Relaxed structures from a DFT study of NCCN adsorbed on Ir(111)

They can include metastable forms and reference structures, such as a clean host or a free molecule. Learned potentials proposed many of the starting structures, and made any amorphous part.

A slab (C2Ir96N2), relaxed in rev-vdW-DF2 with the first 64 atoms held:
100
Lattice="10.9144 0 0 -5.4572 9.4522 0 0 0 27.5" pbc="T T F"
Ir 1.364 0.788 6
Ir 4.093 0.788 6
Ir 6.822 0.788 6
Ir 9.55 0.788 6
Ir 0 3.151 6
Ir 2.729 3.151 6
Ir 5.457 3.151 6
Ir 8.186 3.151 6
Ir -1.364 5.514 6
Ir 1.364 5.514 6
Ir 4.093 5.514 6
Ir 6.822 5.514 6
Ir -2.729 7.877 6
Ir 0 7.877 6
Ir 2.729 7.877 6
Ir 5.457 7.877 6
Ir 0 0 8.228
Ir 2.729 0 8.228
Ir 5.457 0 8.228
Ir 8.186 0 8.228
Ir -1.364 2.363 8.228
Ir 1.364 2.363 8.228
Ir 4.093 2.363 8.228
Ir 6.822 2.363 8.228
Ir -2.729 4.726 8.228
Ir 0 4.726 8.228
Ir 2.729 4.726 8.228
Ir 5.457 4.726 8.228
Ir -4.093 7.089 8.228
Ir -1.364 7.089 8.228
Ir 1.364 7.089 8.228
Ir 4.093 7.089 8.228
Ir 0 1.575 10.456
Ir 2.729 1.575 10.456
Ir 5.457 1.575 10.456
Ir 8.186 1.575 10.456
Ir -1.364 3.938 10.456
Ir 1.364 3.938 10.456
Ir 4.093 3.938 10.456
Ir 6.822 3.938 10.456
Ir -2.729 6.301 10.456
Ir 0 6.301 10.456
Ir 2.729 6.301 10.456
Ir 5.457 6.301 10.456
Ir -4.093 8.665 10.456
Ir -1.364 8.665 10.456
Ir 1.364 8.665 10.456
Ir 4.093 8.665 10.456
Ir 1.364 0.788 12.684
Ir 4.093 0.788 12.684
Ir 6.822 0.788 12.684
Ir 9.55 0.788 12.684
Ir 0 3.151 12.684
Ir 2.729 3.151 12.684
Ir 5.457 3.151 12.684
Ir 8.186 3.151 12.684
Ir -1.364 5.514 12.684
Ir 1.364 5.514 12.684
Ir 4.093 5.514 12.684
Ir 6.822 5.514 12.684
Ir -2.729 7.877 12.684
Ir 0 7.877 12.684
Ir 2.729 7.877 12.684
Ir 5.457 7.877 12.684
Ir 2.725 -0.001 14.902
Ir 8.182 0 14.9
Ir 10.909 0.007 14.893
Ir -1.36 2.383 14.924
Ir 1.365 2.371 14.903
Ir 4.093 2.36 14.893
Ir 6.828 2.362 14.897
Ir -2.717 4.72 14.905
Ir 0.003 4.726 14.893
Ir 2.722 4.721 14.896
Ir 5.453 4.72 14.904
Ir -1.358 7.077 14.905
Ir 1.354 7.071 14.919
Ir 4.08 7.079 14.892
Ir 6.823 7.079 14.894
Ir 0.001 9.445 14.894
Ir 0.011 1.51 17.068
Ir 2.755 1.547 17.084
Ir 5.473 1.565 17.079
Ir 8.187 1.568 17.081
Ir 4.104 3.925 17.083
Ir 6.818 3.924 17.081
Ir -2.784 6.323 17.063
Ir 2.752 6.295 17.078
Ir 5.45 6.297 17.079
Ir 4.091 8.649 17.078
Ir -4.097 8.654 17.075
Ir -1.362 8.677 17.079
Ir 1.368 8.653 17.081
Ir -1.372 3.929 17.222
Ir 1.427 3.896 17.16
Ir 0.001 6.34 17.178
N -0.538 5.21 18.745
C 0.186 4.058 18.763
C 0.247 3.213 19.907
N 0.359 2.5 20.824

A slab (C2Ir96N2), relaxed in rev-vdW-DF2 with the first 64 atoms held:
100
Lattice="10.9144 0 0 -5.4572 9.4522 0 0 0 27.5" pbc="T T F"
Ir 1.364 0.788 6
Ir 4.093 0.788 6
Ir 6.822 0.788 6
Ir 9.55 0.788 6
Ir 0 3.151 6
Ir 2.729 3.151 6
Ir 5.457 3.151 6
Ir 8.186 3.151 6
Ir -1.364 5.514 6
Ir 1.364 5.514 6
Ir 4.093 5.514 6
Ir 6.822 5.514 6
Ir -2.729 7.877 6
Ir 0 7.877 6
Ir 2.729 7.877 6
Ir 5.457 7.877 6
Ir 0 0 8.228
Ir 2.729 0 8.228
Ir 5.457 0 8.228
Ir 8.186 0 8.228
Ir -1.364 2.363 8.228
Ir 1.364 2.363 8.228
Ir 4.093 2.363 8.228
Ir 6.822 2.363 8.228
Ir -2.729 4.726 8.228
Ir 0 4.726 8.228
Ir 2.729 4.726 8.228
Ir 5.457 4.726 8.228
Ir -4.093 7.089 8.228
Ir -1.364 7.089 8.228
Ir 1.364 7.089 8.228
Ir 4.093 7.089 8.228
Ir 0 1.575 10.456
Ir 2.729 1.575 10.456
Ir 5.457 1.575 10.456
Ir 8.186 1.575 10.456
Ir -1.364 3.938 10.456
Ir 1.364 3.938 10.456
Ir 4.093 3.938 10.456
Ir 6.822 3.938 10.456
Ir -2.729 6.301 10.456
Ir 0 6.301 10.456
Ir 2.729 6.301 10.456
Ir 5.457 6.301 10.456
Ir -4.093 8.665 10.456
Ir -1.364 8.665 10.456
Ir 1.364 8.665 10.456
Ir 4.093 8.665 10.456
Ir 1.364 0.788 12.684
Ir 4.093 0.788 12.684
Ir 6.822 0.788 12.684
Ir 9.55 0.788 12.684
Ir 0 3.151 12.684
Ir 2.729 3.151 12.684
Ir 5.457 3.151 12.684
Ir 8.186 3.151 12.684
Ir -1.364 5.514 12.684
Ir 1.364 5.514 12.684
Ir 4.093 5.514 12.684
Ir 6.822 5.514 12.684
Ir -2.729 7.877 12.684
Ir 0 7.877 12.684
Ir 2.729 7.877 12.684
Ir 5.457 7.877 12.684
Ir 2.726 0 14.895
Ir -1.359 2.356 14.898
Ir 1.367 2.361 14.901
Ir 4.093 2.364 14.893
Ir 6.829 2.357 14.9
Ir -2.722 4.723 14.897
Ir 0.011 4.728 14.897
Ir 2.739 4.738 14.914
Ir 5.457 4.729 14.899
Ir -4.094 7.09 14.898
Ir -1.356 7.089 14.899
Ir 1.393 7.078 14.917
Ir 4.09 7.088 14.916
Ir 0.011 9.446 14.899
Ir 2.747 9.435 14.908
Ir 5.456 9.443 14.909
Ir 0.012 1.582 17.084
Ir 2.736 1.575 17.077
Ir 5.461 1.576 17.079
Ir 8.193 1.584 17.082
Ir -1.352 3.931 17.079
Ir 1.367 3.937 17.081
Ir 4.116 3.917 17.075
Ir 6.836 3.927 17.082
Ir -2.711 6.296 17.082
Ir -0.014 6.292 17.084
Ir 5.51 6.272 17.064
Ir -4.065 8.661 17.078
Ir -1.362 8.666 17.079
Ir 1.333 8.685 17.066
Ir 2.709 6.287 17.235
Ir 4.107 8.687 17.185
N 3.18 6.846 19.069
C 3.852 7.939 19.073
C 4.386 8.592 20.213
N 4.864 9.196 21.088

A slab (C2Ir96N2), relaxed in rev-vdW-DF2 with the first 64 atoms held:
100
Lattice="10.9144 0 0 -5.4572 9.4522 0 0 0 27.5" pbc="T T F"
Ir 1.364 0.788 6
Ir 4.093 0.788 6
Ir 6.822 0.788 6
Ir 9.55 0.788 6
Ir 0 3.151 6
Ir 2.729 3.151 6
Ir 5.457 3.151 6
Ir 8.186 3.151 6
Ir -1.364 5.514 6
Ir 1.364 5.514 6
Ir 4.093 5.514 6
Ir 6.822 5.514 6
Ir -2.729 7.877 6
Ir 0 7.877 6
Ir 2.729 7.877 6
Ir 5.457 7.877 6
Ir 0 0 8.228
Ir 2.729 0 8.228
Ir 5.457 0 8.228
Ir 8.186 0 8.228
Ir -1.364 2.363 8.228
Ir 1.364 2.363 8.228
Ir 4.093 2.363 8.228
Ir 6.822 2.363 8.228
Ir -2.729 4.726 8.228
Ir 0 4.726 8.228
Ir 2.729 4.726 8.228
Ir 5.457 4.726 8.228
Ir -4.093 7.089 8.228
Ir -1.364 7.089 8.228
Ir 1.364 7.089 8.228
Ir 4.093 7.089 8.228
Ir 0 1.575 10.456
Ir 2.729 1.575 10.456
Ir 5.457 1.575 10.456
Ir 8.186 1.575 10.456
Ir -1.364 3.938 10.456
Ir 1.364 3.938 10.456
Ir 4.093 3.938 10.456
Ir 6.822 3.938 10.456
Ir -2.729 6.301 10.456
Ir 0 6.301 10.456
Ir 2.729 6.301 10.456
Ir 5.457 6.301 10.456
Ir -4.093 8.665 10.456
Ir -1.364 8.665 10.456
Ir 1.364 8.665 10.456
Ir 4.093 8.665 10.456
Ir 1.364 0.788 12.684
Ir 4.093 0.788 12.684
Ir 6.822 0.788 12.684
Ir 9.55 0.788 12.684
Ir 0 3.151 12.684
Ir 2.729 3.151 12.684
Ir 5.457 3.151 12.684
Ir 8.186 3.151 12.684
Ir -1.364 5.514 12.684
Ir 1.364 5.514 12.684
Ir 4.093 5.514 12.684
Ir 6.822 5.514 12.684
Ir -2.729 7.877 12.684
Ir 0 7.877 12.684
Ir 2.729 7.877 12.684
Ir 5.457 7.877 12.684
Ir 0.001 0.022 14.924
Ir 2.733 0.002 14.891
Ir 5.467 0 14.893
Ir 1.351 2.355 14.925
Ir 4.099 2.364 14.901
Ir 6.832 2.37 14.905
Ir 9.545 2.366 14.907
Ir -0.013 4.708 14.934
Ir 2.735 4.72 14.898
Ir 5.478 4.715 14.909
Ir 8.182 4.721 14.89
Ir -4.091 7.088 14.898
Ir -1.356 7.086 14.893
Ir 1.37 7.088 14.893
Ir 4.097 7.086 14.885
Ir 2.744 9.451 14.893
Ir 8.139 1.51 17.119
Ir 2.77 1.575 17.08
Ir 5.448 1.558 17.078
Ir 4.124 3.935 17.083
Ir 1.402 3.95 17.074
Ir 0.028 6.313 17.076
Ir 2.744 6.295 17.078
Ir 5.466 6.302 17.076
Ir -2.719 6.359 17.063
Ir -4.066 8.646 17.074
Ir 1.385 8.649 17.076
Ir 4.107 8.621 17.065
Ir -1.337 8.666 17.082
Ir 0.078 1.528 17.189
Ir 6.819 3.949 17.216
Ir -1.335 4.019 17.167
C 8.755 2.648 18.657
N 8.143 3.843 18.803
C -0.961 2.12 19.225
N 0.037 1.544 19.546

A slab (C2Ir96N2), relaxed in rev-vdW-DF2 with the first 64 atoms held:
100
Lattice="10.9144 0 0 -5.4572 9.4522 0 0 0 27.5" pbc="T T F"
Ir 1.364 0.788 6
Ir 4.093 0.788 6
Ir 6.822 0.788 6
Ir 9.55 0.788 6
Ir 0 3.151 6
Ir 2.729 3.151 6
Ir 5.457 3.151 6
Ir 8.186 3.151 6
Ir -1.364 5.514 6
Ir 1.364 5.514 6
Ir 4.093 5.514 6
Ir 6.822 5.514 6
Ir -2.729 7.877 6
Ir 0 7.877 6
Ir 2.729 7.877 6
Ir 5.457 7.877 6
Ir 0 0 8.228
Ir 2.729 0 8.228
Ir 5.457 0 8.228
Ir 8.186 0 8.228
Ir -1.364 2.363 8.228
Ir 1.364 2.363 8.228
Ir 4.093 2.363 8.228
Ir 6.822 2.363 8.228
Ir -2.729 4.726 8.228
Ir 0 4.726 8.228
Ir 2.729 4.726 8.228
Ir 5.457 4.726 8.228
Ir -4.093 7.089 8.228
Ir -1.364 7.089 8.228
Ir 1.364 7.089 8.228
Ir 4.093 7.089 8.228
Ir 0 1.575 10.456
Ir 2.729 1.575 10.456
Ir 5.457 1.575 10.456
Ir 8.186 1.575 10.456
Ir -1.364 3.938 10.456
Ir 1.364 3.938 10.456
Ir 4.093 3.938 10.456
Ir 6.822 3.938 10.456
Ir -2.729 6.301 10.456
Ir 0 6.301 10.456
Ir 2.729 6.301 10.456
Ir 5.457 6.301 10.456
Ir -4.093 8.665 10.456
Ir -1.364 8.665 10.456
Ir 1.364 8.665 10.456
Ir 4.093 8.665 10.456
Ir 1.364 0.788 12.684
Ir 4.093 0.788 12.684
Ir 6.822 0.788 12.684
Ir 9.55 0.788 12.684
Ir 0 3.151 12.684
Ir 2.729 3.151 12.684
Ir 5.457 3.151 12.684
Ir 8.186 3.151 12.684
Ir -1.364 5.514 12.684
Ir 1.364 5.514 12.684
Ir 4.093 5.514 12.684
Ir 6.822 5.514 12.684
Ir -2.729 7.877 12.684
Ir 0 7.877 12.684
Ir 2.729 7.877 12.684
Ir 5.457 7.877 12.684
Ir 2.73 0.007 14.9
Ir 5.462 0.015 14.892
Ir 8.192 0.004 14.905
Ir -1.36 2.364 14.894
Ir 1.371 2.367 14.896
Ir 4.105 2.371 14.905
Ir 6.824 2.381 14.909
Ir 0.004 4.73 14.901
Ir 2.743 4.726 14.904
Ir 5.46 4.723 14.893
Ir 8.18 4.722 14.904
Ir -1.37 7.092 14.894
Ir 1.377 7.091 14.895
Ir 4.112 7.078 14.914
Ir 6.814 7.079 14.913
Ir -5.453 9.447 14.896
Ir 0.015 1.567 17.08
Ir 2.738 1.573 17.082
Ir 5.47 1.558 17.078
Ir 8.198 1.576 17.082
Ir -1.328 3.929 17.082
Ir 1.352 3.932 17.081
Ir -2.666 6.33 17.063
Ir 0.01 6.309 17.075
Ir 2.687 6.332 17.068
Ir -4.082 8.674 17.08
Ir -1.345 8.673 17.078
Ir 1.369 8.672 17.08
Ir 4.112 8.669 17.081
Ir 4.054 3.917 17.153
Ir 6.881 3.908 17.182
Ir 5.475 6.311 17.221
N 6.181 4.952 18.746
C 4.821 4.894 18.767
C 4.064 5.252 19.919
N 3.398 5.503 20.843

A slab (C2Ir96N2), relaxed in rev-vdW-DF2 with the first 64 atoms held:
100
Lattice="10.9144 0 0 -5.4572 9.4522 0 0 0 27.5" pbc="T T F"
Ir 1.364 0.788 6
Ir 4.093 0.788 6
Ir 6.822 0.788 6
Ir 9.55 0.788 6
Ir 0 3.151 6
Ir 2.729 3.151 6
Ir 5.457 3.151 6
Ir 8.186 3.151 6
Ir -1.364 5.514 6
Ir 1.364 5.514 6
Ir 4.093 5.514 6
Ir 6.822 5.514 6
Ir -2.729 7.877 6
Ir 0 7.877 6
Ir 2.729 7.877 6
Ir 5.457 7.877 6
Ir 0 0 8.228
Ir 2.729 0 8.228
Ir 5.457 0 8.228
Ir 8.186 0 8.228
Ir -1.364 2.363 8.228
Ir 1.364 2.363 8.228
Ir 4.093 2.363 8.228
Ir 6.822 2.363 8.228
Ir -2.729 4.726 8.228
Ir 0 4.726 8.228
Ir 2.729 4.726 8.228
Ir 5.457 4.726 8.228
Ir -4.093 7.089 8.228
Ir -1.364 7.089 8.228
Ir 1.364 7.089 8.228
Ir 4.093 7.089 8.228
Ir 0 1.575 10.456
Ir 2.729 1.575 10.456
Ir 5.457 1.575 10.456
Ir 8.186 1.575 10.456
Ir -1.364 3.938 10.456
Ir 1.364 3.938 10.456
Ir 4.093 3.938 10.456
Ir 6.822 3.938 10.456
Ir -2.729 6.301 10.456
Ir 0 6.301 10.456
Ir 2.729 6.301 10.456
Ir 5.457 6.301 10.456
Ir -4.093 8.665 10.456
Ir -1.364 8.665 10.456
Ir 1.364 8.665 10.456
Ir 4.093 8.665 10.456
Ir 1.364 0.788 12.684
Ir 4.093 0.788 12.684
Ir 6.822 0.788 12.684
Ir 9.55 0.788 12.684
Ir 0 3.151 12.684
Ir 2.729 3.151 12.684
Ir 5.457 3.151 12.684
Ir 8.186 3.151 12.684
Ir -1.364 5.514 12.684
Ir 1.364 5.514 12.684
Ir 4.093 5.514 12.684
Ir 6.822 5.514 12.684
Ir -2.729 7.877 12.684
Ir 0 7.877 12.684
Ir 2.729 7.877 12.684
Ir 5.457 7.877 12.684
Ir 2.726 0.001 14.899
Ir 5.453 0.026 14.93
Ir -1.363 2.36 14.889
Ir 1.371 2.362 14.894
Ir 4.102 2.377 14.932
Ir 6.82 2.364 14.91
Ir -0.004 4.723 14.895
Ir 2.74 4.719 14.899
Ir 5.463 4.724 14.887
Ir 8.183 4.725 14.887
Ir -1.375 7.086 14.889
Ir 1.363 7.086 14.891
Ir 4.102 7.077 14.906
Ir 6.806 7.071 14.921
Ir 5.458 9.441 14.894
Ir 2.725 9.451 14.902
Ir 8.236 1.539 17.075
Ir 0.015 1.565 17.077
Ir 2.707 1.559 17.076
Ir -1.347 3.928 17.077
Ir 1.355 3.927 17.074
Ir 6.903 3.916 17.119
Ir -2.707 6.293 17.077
Ir -0.009 6.294 17.075
Ir 2.675 6.322 17.058
Ir -4.093 8.649 17.082
Ir -1.378 8.636 17.073
Ir 1.373 8.638 17.075
Ir 4.103 8.665 17.083
Ir 5.471 1.488 17.17
Ir 4.052 3.977 17.173
Ir 5.462 6.321 17.216
C 5.637 4.006 18.679
N 4.917 5.146 18.803
C 5.478 2.73 19.292
N 5.475 1.568 19.558
